Relaxed point defects in Hg3Bi4Sb2 (P-1)

Each is one defect in a periodic cell, named by the atoms that it adds and removes. Nearby atoms may have rearranged, and its site needn't be the most stable one. Unless it was free, the lattice is the bulk crystal's, which may come from another functional.

One interstitial H atom (Bi16HHg12Sb8), relaxed in r2SCAN+rVV10 with the lattice free:
37
Lattice="5.6377 -8.8523 0.5591 5.7489 0.1254 -8.9729 7.3349 9.6211 0.2287" pbc="T T T"
Bi 5.782 0.317 -7.434
Sb 8.761 0.312 -7.331
Hg 9.392 3.394 -7.265
Bi 9.916 6.572 -7.279
Bi 9.071 -2.702 -7.138
Bi 12.266 0.708 -7.085
Bi 12.953 6.64 -7.058
Hg 12.639 3.671 -7.045
Hg 11.8 -5.566 -6.866
Bi 12.103 -2.583 -6.907
Sb 15.237 0.728 -6.94
Hg 15.874 3.775 -6.866
Sb 5.655 -2.924 -4.276
Hg 4.615 -0.067 -4.347
H 7.205 1.759 -4.294
Sb 6.493 3.568 -4.321
Bi 9.43 6.714 -4.204
Hg 7.955 0.08 -4.145
Bi 10.038 3.504 -4.147
Bi 9.257 -6.014 -3.968
Bi 8.638 -2.771 -4.034
Hg 11.01 0.548 -3.986
Sb 12.09 -2.248 -3.912
Sb 12.999 3.755 -3.918
Hg 14.235 0.89 -3.805
Bi 6.547 3.554 -1.31
Hg 6.911 6.526 -1.334
Hg 6.059 -2.714 -1.159
Sb 3.413 0.16 -1.212
Bi 6.39 0.27 -1.161
Bi 5.707 -5.699 -1.133
Bi 9.58 3.557 -1.069
Hg 10.152 6.717 -1.099
Bi 8.739 -5.694 -0.906
Hg 9.286 -2.511 -0.917
Sb 9.911 0.557 -0.828
Bi 12.89 0.646 -0.739
